Relaxed crystal structures

KMnAs (P4/nmm), relaxed in r2SCAN+rVV10:
{"group": "P4/nmm", "origin": 2, "cell": {"a": 4.329, "c": 7.75}, "sites": [["K", "2c", 0.25, 0.25, 0.3545], ["Mn", "2a", 0.75, 0.25, 0], ["As", "2c", 0.25, 0.25, 0.8153]]}

NaMnAs (P4/nmm), relaxed in r2SCAN+rVV10:
{"group": "P4/nmm", "origin": 2, "cell": {"a": 4.154, "c": 7.009}, "sites": [["Na", "2c", 0.25, 0.25, 0.3564], ["Mn", "2a", 0.75, 0.25, 0], ["As", "2c", 0.25, 0.25, 0.7864]]}

BaCrAs (P4/nmm), relaxed in r2SCAN+rVV10:
{"group": "P4/nmm", "origin": 2, "cell": {"a": 4.502, "c": 7.55}, "sites": [["Ba", "2c", 0.25, 0.25, 0.327], ["Cr", "2a", 0.75, 0.25, 0], ["As", "2c", 0.25, 0.25, 0.8065]]}

NaFeAs (P4/nmm), relaxed in r2SCAN+rVV10:
{"group": "P4/nmm", "origin": 2, "cell": {"a": 4.021, "c": 6.887}, "sites": [["Na", "2c", 0.25, 0.25, 0.3523], ["Fe", "2a", 0.75, 0.25, 0], ["As", "2c", 0.25, 0.25, 0.7925]]}

MnTlAs (P4/nmm), relaxed in r2SCAN+rVV10:
{"group": "P4/nmm", "origin": 2, "cell": {"a": 4.118, "c": 8.356}, "sites": [["Tl", "2c", 0.25, 0.25, 0.3516], ["Mn", "2a", 0.75, 0.25, 0], ["As", "2c", 0.25, 0.25, 0.8223]]}

NaMnAs (P4/nmm), relaxed in r2SCANh:
{"group": "P4/nmm", "origin": 2, "cell": {"a": 4.225, "c": 7.046}, "sites": [["Na", "2c", 0.25, 0.25, 0.3576], ["Mn", "2a", 0.75, 0.25, 0], ["As", "2c", 0.25, 0.25, 0.7862]]}
